Relaxed structures from a DFT study of interstitial Zn at the Ga core of the 90° Shockley partial in GaAs (F-43m)

They can include metastable forms and reference structures, such as a clean host or a free molecule. Learned potentials proposed many of the starting structures, and made any amorphous part.

The defect in the dipole's cell (As288Ga288Zn), relaxed in r2SCAN:
577
Lattice="19.6274 -19.6999 0.0151 21.968 19.6999 -0.0305 0 0 16.0337" pbc="T T T"
As 20.422 -16.829 0.031
Ga 22.704 -15.995 0.029
As 15.673 -13.544 0.028
As 22.611 -13.542 0.018
Ga 17.988 -12.718 0.026
Ga 24.886 -12.68 0.01
As 10.982 -10.269 0.031
As 17.963 -10.254 0.015
Ga 13.312 -9.435 0.008
Ga 20.28 -9.437 0.01
As 20.318 -6.977 0.003
Ga 8.587 -6.153 0.025
Ga 29.464 -6.247 0.002
Ga 15.7 -6.15 0.003
As 8.491 -3.689 0.029
As 36.183 -3.732 0.029
Ga 3.801 -2.871 0.028
As 38.155 -0.43 0.012
Ga 1.101 0.413 0.042
As 35.429 2.806 0.025
As 7.617 2.917 -0.004
As 14.431 3.076 -0.008
Ga 37.729 3.689 0.015
Ga 16.72 3.807 -0.004
As 30.608 6.091 0.023
As 16.739 6.228 -0.002
As 23.595 6.159 -0.009
Ga 32.947 6.933 0.017
Ga 19.035 7.023 -0.009
Ga 25.928 6.964 -0.004
As 25.952 9.427 -0.002
As 19.032 9.463 -0.002
Ga 14.434 10.236 0.016
Ga 28.277 10.242 0.012
Ga 21.332 10.277 -0.007
As 14.393 12.666 0.05
As 21.281 12.727 -0.005
As 28.24 12.709 0.001
Ga 16.664 13.528 0.004
Ga 23.582 13.543 -0.006
As 23.47 15.996 -0.009
Ga 18.817 16.818 0.002
Ga 31.743 -3.002 0.103
As 3.445 -0.419 0.098
Ga 35.792 0.328 0.087
Ga 7.777 0.458 0.066
Ga 30.604 3.598 0.061
Ga 14.065 0.685 0.152
As 32.208 -0.687 0.418
Ga 11.319 0.585 1.58
As 12.238 -3.609 1.884
As 28.748 -0.485 1.936
Ga 24.337 0.417 1.924
As 10.971 2.978 1.938
As 16.973 -16.827 2.039
Ga 19.267 -15.992 2.037
As 19.165 -13.537 2.026
As 26.042 -13.494 1.999
Ga 14.466 -12.76 2.034
Ga 21.464 -12.716 2.021
As 14.466 -10.272 2.02
As 21.432 -10.261 2.012
As 28.309 -10.251 1.986
Ga 30.62 -9.486 1.997
Ga 9.817 -9.415 2.038
Ga 16.796 -9.44 2.021
Ga 23.731 -9.433 2.009
As 30.61 -7.069 1.992
As 16.838 -6.967 2.02
As 23.758 -6.985 2.001
As 9.821 -6.918 2.026
Ga 19.175 -6.154 2.009
Ga 26.064 -6.181 1.992
Ga 12.172 -6.099 1.958
As 5.019 -3.676 2.038
As 19.304 -3.693 2.01
As 26.151 -3.73 1.987
Ga 21.645 -2.859 1.992
Ga 28.456 -2.937 1.981
Ga 14.665 -2.827 1.967
Ga 35.089 -2.829 2.042
As 15.141 -0.387 2.03
As 21.972 -0.412 1.977
Ga 17.471 0.435 1.993
Ga 39.282 0.414 2.003
As 4.231 2.874 2.016
As 17.737 2.885 2.001
As 24.65 2.865 1.977
Ga 34.18 3.528 2.043
Ga 20.049 3.711 1.995
Ga 27.031 3.651 1.983
Ga 6.473 3.774 1.992
Ga 13.252 3.827 1.979
As 34.107 6.048 2.015
As 27.098 6.126 1.993
As 13.277 6.243 2.001
As 20.14 6.165 1.996
Ga 29.449 6.923 2.035
Ga 8.698 7.025 1.958
Ga 15.586 7.005 2.004
Ga 22.453 6.99 1.996
As 15.582 9.436 2.014
As 22.478 9.447 1.999
As 29.464 9.416 2.016
Ga 17.873 10.266 2.002
Ga 24.794 10.267 2.001
As 17.824 12.708 2.002
As 24.76 12.729 2.002
Ga 20.112 13.535 2
Ga 27.076 13.559 2.009
As 19.999 15.98 1.994
Ga 22.276 16.814 1.994
As 21.974 19.271 2.002
Ga 32.885 -6.224 2.083
As 32.853 -3.803 2.127
Ga 7.333 -2.805 2.072
As 34.631 -0.444 2.075
Ga 4.627 0.427 2.089
As 31.73 2.726 2.091
As 7.019 -0.344 2.223
Ga 31.06 0.32 2.266
As 11.797 -0.426 3.744
Ga 11.151 -2.827 3.937
Ga 27.645 0.384 3.899
Ga 35.951 0.378 3.906
As 20.433 -16.825 4.04
Ga 22.717 -15.992 4.04
As 15.688 -13.538 4.033
As 22.615 -13.542 4.025
Ga 18 -12.714 4.029
Ga 24.9 -12.712 4.02
As 10.982 -10.275 4.036
As 17.972 -10.254 4.021
As 24.864 -10.27 4.01
Ga 27.159 -9.471 3.996
Ga 13.303 -9.407 4.017
Ga 20.287 -9.438 4.016
As 20.323 -6.981 4.009
As 27.16 -7.043 3.995
As 13.322 -6.914 3.997
Ga 29.468 -6.316 3.991
Ga 22.636 -6.153 4.004
Ga 15.674 -6.112 4.015
Ga 8.663 -6.029 4.037
As 29.47 -3.909 3.969
As 22.753 -3.701 3.996
As 36.235 -3.738 4.013
As 15.77 -3.636 4.019
As 8.676 -3.512 4.044
Ga 3.777 -2.882 4.034
Ga 25.071 -2.883 3.988
Ga 18.157 -2.846 4.005
As 3.443 -0.426 4.04
As 18.488 -0.399 4.04
As 25.339 -0.432 3.97
As 38.275 -0.429 4.044
Ga 1.123 0.419 4.021
Ga 20.853 0.427 3.995
As 28.162 2.811 4.008
As 35.459 2.828 4.04
As 14.305 2.899 3.973
As 21.165 2.875 3.995
As 7.572 3.004 4.008
Ga 16.611 3.709 4
Ga 23.505 3.7 3.984
Ga 37.753 3.702 4.011
Ga 9.839 3.838 3.986
As 16.693 6.157 4.004
As 23.605 6.162 3.994
As 9.852 6.256 3.954
Ga 32.947 6.925 4.015
Ga 12.147 7.037 4.004
Ga 18.996 6.98 3.998
Ga 25.939 6.979 3.993
As 19.014 9.429 4
As 12.137 9.457 4.001
As 25.973 9.451 4
Ga 14.443 10.233 4.021
Ga 21.315 10.258 4.003
Ga 28.304 10.286 4.01
As 14.42 12.657 4.042
As 21.27 12.709 4.004
As 28.3 12.774 4.006
Ga 16.689 13.524 4.013
Ga 23.57 13.531 4.004
As 23.453 15.984 4.001
Ga 18.868 16.817 4.011
Ga 31.698 -3.035 4.147
Ga 14.083 0.447 4.056
Ga 30.6 3.565 4.089
As 30.608 6.068 4.059
Ga 8.064 0.617 4.304
As 31.225 -0.634 4.629
Ga 10.291 0.607 5.364
As 28.909 -0.61 5.732
As 34.887 -0.453 5.933
As 10.955 2.922 5.925
Ga 19.274 -15.992 6.049
As 19.166 -13.535 6.037
As 26.045 -13.498 6.034
Ga 14.509 -12.711 6.032
Ga 21.468 -12.717 6.032
As 21.433 -10.262 6.023
As 28.313 -10.25 6.001
As 14.484 -10.239 6.019
Ga 30.616 -9.465 6.02
Ga 9.817 -9.41 6.036
Ga 16.81 -9.423 6.02
Ga 23.733 -9.436 6.012
As 16.846 -6.959 6.008
As 23.758 -6.989 6.008
As 30.611 -7.041 6.017
As 9.823 -6.914 6.038
Ga 26.066 -6.198 6.002
Ga 12.168 -6.075 6.019
Ga 19.18 -6.15 6.009
As 26.143 -3.753 5.995
As 4.993 -3.707 6.029
As 19.305 -3.693 5.998
As 12.224 -3.581 6.023
Ga 28.447 -3.003 5.951
Ga 21.643 -2.862 5.997
Ga 35.102 -2.914 6.01
Ga 7.292 -2.819 6.033
Ga 14.635 -2.788 6.05
As 21.958 -0.415 5.994
Ga 24.282 0.434 5.976
Ga 39.36 0.429 6.026
As 4.229 2.879 6.032
As 17.71 2.872 6.006
As 24.629 2.877 5.995
Ga 13.24 3.741 5.985
Ga 20.032 3.699 5.995
Ga 26.996 3.689 5.981
Ga 34.263 3.679 6.037
Ga 6.485 3.765 6.035
As 34.159 6.146 6.024
As 13.267 6.18 5.99
As 20.131 6.156 6.002
As 27.086 6.152 6.004
Ga 8.705 7.019 5.977
Ga 15.567 6.983 6.009
Ga 22.448 6.978 5.998
Ga 29.435 6.952 6.032
As 15.578 9.419 6.02
As 22.473 9.435 6.005
As 29.459 9.435 6.019
Ga 17.874 10.242 6.006
Ga 24.789 10.252 6.005
As 17.838 12.683 6.005
As 24.75 12.711 6.006
Ga 20.122 13.529 6.014
Ga 27.063 13.537 6.006
As 20.019 15.978 6.015
Ga 22.297 16.82 6.017
As 22.055 19.283 6.034
As 16.976 -16.823 6.053
Ga 32.909 -6.261 6.062
As 32.88 -3.834 6.108
As 6.748 -0.404 6.101
Ga 4.465 0.417 6.074
Ga 17.338 0.43 6.057
As 31.934 2.802 6.111
As 14.943 -0.335 6.186
Ga 32.625 0.412 6.338
As 10.186 -0.402 7.653
Ga 27.883 0.404 7.834
Ga 10.804 -2.794 7.926
As 25.483 -0.423 7.91
Ga 35.936 0.373 7.937
Ga 9.869 3.782 7.933
Ga 22.719 -15.989 8.047
As 15.68 -13.535 8.044
As 22.626 -13.534 8.037
Ga 17.996 -12.711 8.04
Ga 24.904 -12.672 8.025
As 10.98 -10.258 8.046
As 17.966 -10.248 8.03
As 24.88 -10.232 8.019
Ga 13.311 -9.426 8.025
Ga 20.283 -9.432 8.024
Ga 27.186 -9.438 8.01
As 20.319 -6.973 8.017
As 27.206 -6.993 8.009
As 13.351 -6.949 8.001
Ga 29.51 -6.193 8.015
Ga 8.589 -6.132 8.042
Ga 15.697 -6.143 8.018
Ga 22.637 -6.15 8.01
As 36.229 -3.783 8.008
As 8.496 -3.672 8.044
As 15.824 -3.682 8.007
As 22.758 -3.692 8.001
As 29.567 -3.742 7.997
Ga 18.186 -2.865 8.008
Ga 25.082 -2.864 7.986
As 18.535 -0.421 8.001
As 38.246 -0.434 8.014
Ga 20.857 0.429 7.988
As 28.196 2.845 7.958
As 35.453 2.818 8.039
As 7.632 2.883 8.01
As 21.153 2.876 8.002
As 14.376 3.006 8.006
Ga 23.49 3.707 7.997
Ga 37.758 3.703 8.03
Ga 16.66 3.767 8.008
As 30.609 6.092 8.031
As 9.849 6.209 7.969
As 16.721 6.198 8.011
As 23.591 6.162 8.007
Ga 32.943 6.947 8.022
Ga 12.145 6.999 7.989
Ga 19.017 7.006 8.008
Ga 25.925 6.968 8.011
As 12.138 9.422 7.994
As 19.026 9.449 8.015
As 25.951 9.43 8.015
Ga 14.437 10.222 8.025
Ga 28.277 10.248 8.024
Ga 21.328 10.265 8.013
As 21.283 12.716 8.019
As 28.244 12.715 8.016
Ga 16.691 13.482 8.006
Ga 23.585 13.536 8.017
As 23.477 15.989 8.021
Ga 18.853 16.802 8.015
As 20.439 -16.823 8.057
Ga 3.808 -2.876 8.052
As 3.471 -0.422 8.122
Ga 1.145 0.421 8.092
Ga 7.902 0.407 8.076
Ga 30.61 3.599 8.06
As 14.407 12.653 8.057
Ga 31.884 -3.012 8.169
Ga 13.907 0.626 8.267
As 32.447 -0.625 8.642
Ga 11.664 0.597 9.295
As 34.694 -0.607 9.802
As 12.238 -3.572 9.877
As 28.758 -0.472 9.903
Ga 24.338 0.423 9.93
As 11.003 2.916 9.897
As 19.165 -13.532 10.043
As 26.049 -13.504 10.016
Ga 14.467 -12.755 10.046
Ga 21.466 -12.711 10.035
As 14.464 -10.268 10.036
As 21.435 -10.256 10.027
As 28.313 -10.273 10.011
Ga 30.616 -9.499 10.007
Ga 16.795 -9.438 10.036
Ga 23.735 -9.428 10.022
As 30.604 -7.08 10.007
As 16.836 -6.967 10.033
As 23.764 -6.978 10.014
As 9.826 -6.903 10.041
Ga 19.173 -6.154 10.023
Ga 26.072 -6.172 10.005
Ga 12.173 -6.062 9.97
As 19.303 -3.693 10.02
As 26.162 -3.718 9.992
Ga 35.104 -3.021 10.026
Ga 21.643 -2.857 10.002
Ga 28.47 -2.928 9.993
Ga 14.682 -2.811 9.992
As 21.981 -0.411 9.979
Ga 17.515 0.426 10.03
Ga 39.267 0.423 10.038
As 4.238 2.872 10.039
As 17.734 2.88 10.01
As 24.651 2.869 9.988
Ga 34.155 3.556 10.031
Ga 20.041 3.712 10.01
Ga 27.031 3.655 9.995
Ga 6.482 3.762 9.977
Ga 13.235 3.841 9.98
As 27.099 6.129 10.007
As 34.101 6.064 10.02
As 20.138 6.165 10.013
As 13.284 6.251 10.009
Ga 29.447 6.934 10.041
Ga 8.713 6.995 9.978
Ga 15.591 7.003 10.015
Ga 22.452 6.988 10.014
As 15.587 9.431 10.027
As 22.478 9.444 10.019
As 29.465 9.425 10.027
Ga 17.877 10.259 10.022
Ga 24.794 10.263 10.02
As 17.827 12.702 10.028
As 24.761 12.724 10.024
Ga 20.114 13.529 10.022
Ga 27.076 13.554 10.027
As 19.999 15.978 10.024
Ga 22.278 16.814 10.02
As 21.961 19.271 10.032
As 16.982 -16.821 10.058
Ga 19.278 -15.986 10.056
Ga 9.818 -9.401 10.053
Ga 32.893 -6.301 10.102
As 5.02 -3.684 10.062
Ga 7.336 -2.82 10.091
As 15.223 -0.398 10.052
Ga 4.629 0.424 10.104
As 31.707 2.758 10.115
As 32.855 -3.881 10.195
As 7.006 -0.363 10.202
Ga 31.028 0.366 10.344
As 11.791 -0.379 11.646
Ga 11.178 -2.775 11.938
Ga 27.663 0.378 11.906
Ga 9.86 3.759 11.888
As 15.671 -13.55 12.048
As 22.61 -13.542 12.041
Ga 17.988 -12.723 12.044
Ga 24.896 -12.714 12.027
As 10.982 -10.271 12.049
As 17.964 -10.261 12.036
As 24.86 -10.273 12.024
Ga 27.157 -9.48 12.012
Ga 13.302 -9.4 12.031
Ga 20.281 -9.442 12.03
As 27.153 -7.051 12.01
As 20.319 -6.984 12.023
As 13.323 -6.905 12.006
Ga 29.462 -6.331 12.009
Ga 22.633 -6.154 12.015
Ga 15.679 -6.119 12.035
As 29.451 -3.922 11.982
As 22.751 -3.699 12.004
As 15.784 -3.647 12.035
Ga 18.171 -2.851 12.023
Ga 25.068 -2.878 11.992
As 3.423 -0.43 12.05
As 25.348 -0.427 11.972
As 38.068 -0.432 11.979
Ga 1.099 0.416 12.048
Ga 14.096 0.426 12.033
Ga 20.905 0.427 12.015
Ga 35.671 0.392 11.996
As 28.158 2.812 12.022
As 35.409 2.846 12.029
As 14.312 2.894 11.968
As 21.176 2.878 12.006
As 7.565 3.012 12.03
Ga 16.615 3.709 12.007
Ga 23.512 3.702 12
Ga 37.742 3.686 12.02
As 9.869 6.195 11.982
As 16.697 6.158 12.019
As 23.611 6.163 12.01
Ga 32.943 6.93 12.032
Ga 12.149 7.032 12.005
Ga 19 6.983 12.017
Ga 25.944 6.978 12.011
As 12.13 9.448 12.014
As 19.014 9.433 12.025
As 25.977 9.449 12.018
Ga 14.443 10.207 12.038
Ga 21.315 10.258 12.023
Ga 28.307 10.286 12.027
As 21.268 12.71 12.028
As 28.306 12.774 12.023
Ga 16.678 13.508 12.039
Ga 23.569 13.529 12.023
As 23.449 15.983 12.025
Ga 18.831 16.818 12.021
As 20.432 -16.826 12.059
Ga 22.715 -15.99 12.053
Ga 8.67 -6.024 12.053
As 36.207 -3.746 12.072
As 8.695 -3.505 12.058
Ga 3.774 -2.886 12.051
As 18.562 -0.409 12.051
Ga 30.578 3.606 12.113
As 30.598 6.094 12.07
As 14.416 12.626 12.073
Ga 31.672 -3.05 12.186
Ga 7.895 0.618 12.286
As 31.143 -0.647 12.606
Ga 10.173 0.57 13.18
As 28.871 -0.643 13.759
As 26.035 -13.491 14.048
Ga 21.454 -12.724 14.047
As 21.421 -10.269 14.038
As 28.308 -10.272 14.013
As 14.482 -10.243 14.032
Ga 30.608 -9.481 14.035
Ga 16.809 -9.43 14.039
Ga 23.721 -9.445 14.026
As 30.592 -7.062 14.037
As 16.849 -6.966 14.027
As 23.744 -6.998 14.021
Ga 19.183 -6.155 14.027
Ga 26.05 -6.208 14.014
Ga 12.175 -6.074 14.032
As 26.109 -3.764 14.003
As 4.992 -3.712 14.045
As 19.314 -3.697 14.018
As 12.238 -3.572 14.026
Ga 28.411 -3.041 13.972
Ga 21.654 -2.863 14.015
Ga 7.298 -2.845 14.038
As 21.987 -0.416 14.022
As 34.712 -0.449 14.04
Ga 17.422 0.44 14.044
Ga 24.313 0.428 14.003
Ga 39.204 0.408 14.017
As 4.222 2.879 14.046
As 11.001 2.947 13.97
As 17.729 2.887 14.016
As 24.635 2.874 14.013
Ga 20.049 3.705 14.008
Ga 26.999 3.682 14.006
Ga 13.315 3.805 13.977
As 27.089 6.148 14.023
As 34.152 6.139 14.038
As 13.282 6.225 14.006
As 20.14 6.161 14.018
Ga 8.705 6.996 13.984
Ga 15.591 7.001 14.024
Ga 22.456 6.98 14.015
As 15.583 9.431 14.046
As 22.477 9.437 14.022
As 29.461 9.438 14.039
Ga 17.875 10.261 14.029
Ga 24.793 10.251 14.022
As 17.824 12.703 14.041
As 24.751 12.71 14.023
Ga 20.108 13.544 14.028
Ga 27.064 13.531 14.02
As 19.992 15.996 14.031
Ga 22.273 16.827 14.027
As 21.952 19.284 14.019
As 16.948 -16.83 14.063
Ga 19.254 -16.003 14.059
As 19.151 -13.545 14.053
Ga 14.502 -12.716 14.053
Ga 9.822 -9.414 14.055
As 9.829 -6.915 14.053
Ga 32.888 -6.28 14.081
As 32.833 -3.865 14.136
Ga 35.033 -2.899 14.063
Ga 14.66 -2.799 14.064
As 6.703 -0.426 14.124
As 15.045 -0.346 14.133
Ga 4.425 0.417 14.084
As 31.891 2.836 14.115
Ga 34.229 3.669 14.07
Ga 6.469 3.782 14.052
Ga 29.434 6.956 14.058
Ga 32.386 0.427 14.364
Zn 11.928 0.914 15.117
As 10.045 -0.514 15.737
As 25.499 -0.43 15.945
Ga 27.907 0.389 15.883
As 24.861 -10.247 16.034
Ga 27.164 -9.461 16.017
As 13.353 -6.955 16.015
As 27.167 -7.028 16.021
Ga 22.636 -6.154 16.03
As 29.479 -3.825 16.01
As 15.832 -3.686 16.027
As 22.758 -3.695 16.023
Ga 10.831 -2.898 15.966
Ga 18.197 -2.867 16.027
Ga 25.082 -2.869 16.012
As 18.541 -0.421 16.024
Ga 20.869 0.426 16.012
As 28.197 2.837 15.985
As 21.158 2.875 16.02
Ga 23.496 3.703 16.017
Ga 9.859 3.8 15.979
As 9.849 6.221 15.989
Ga 12.149 7.006 16.016
As 12.136 9.427 16.016
